Relaxed point defects in Ti3NbAl2 (P-3m1)

Each is one defect in a periodic cell, named by the atoms that it adds and removes. Nearby atoms may have rearranged, and its site needn't be the most stable one. Unless it was free, the lattice is the bulk crystal's, which may come from another functional.

One interstitial O atom (Al16Nb8OTi24), relaxed in r2SCAN with the lattice free:
49
Lattice="-4.5252 -7.9128 -0.0674 -9.0505 0 0 13.5757 7.8209 -11.1235" pbc="T T T"
Ti 2.298 3.868 -11.142
Ti 6.757 3.868 -11.142
Ti 4.527 7.753 -11.117
Ti 9.053 7.795 -11.114
Al 2.237 1.232 -10.04
Al 6.818 1.232 -10.04
Al 9.053 5.079 -10.026
Al 4.527 5.155 -9.966
Ti 6.834 6.487 -9.478
Ti 11.272 6.487 -9.478
Ti 4.527 2.539 -9.444
Ti 0.002 2.478 -9.12
Nb 0.002 -0.376 -8.538
Nb 4.527 -0.027 -8.394
Nb 2.266 3.894 -8.336
Nb 6.789 3.894 -8.336
Ti 4.527 -2.574 -7.403
Ti 0.002 -2.774 -7.266
Ti -2.119 1.317 -7.309
O 0.002 1.303 -7.289
Ti 2.124 1.317 -7.309
Al -2.25 -1.35 -6.795
Al 2.254 -1.35 -6.795
Al 4.527 2.502 -6.737
Al 0.002 2.916 -6.34
Ti -2.16 -3.951 -5.587
Ti 2.164 -3.951 -5.587
Ti 0.002 -0.024 -5.604
Ti 4.527 -0.042 -5.603
Al -4.523 -2.717 -4.505
Al 0.002 -2.611 -4.398
Al -2.238 1.336 -4.436
Al 2.243 1.336 -4.436
Ti -2.278 -1.313 -3.909
Ti 2.283 -1.313 -3.909
Ti 4.527 2.639 -3.834
Ti -4.523 -5.3 -3.667
Nb -6.803 -3.961 -2.802
Nb -2.243 -3.961 -2.802
Nb 0.002 -0.056 -2.803
Nb -4.523 -0.016 -2.816
Ti -11.316 -6.621 -1.787
Ti -6.78 -6.621 -1.787
Ti -4.523 -2.665 -1.775
Ti -9.048 -2.664 -1.701
Al -9.048 -5.304 -1.188
Al -6.775 -1.344 -1.199
Al -2.271 -1.344 -1.199
Al -4.523 -5.285 -0.956
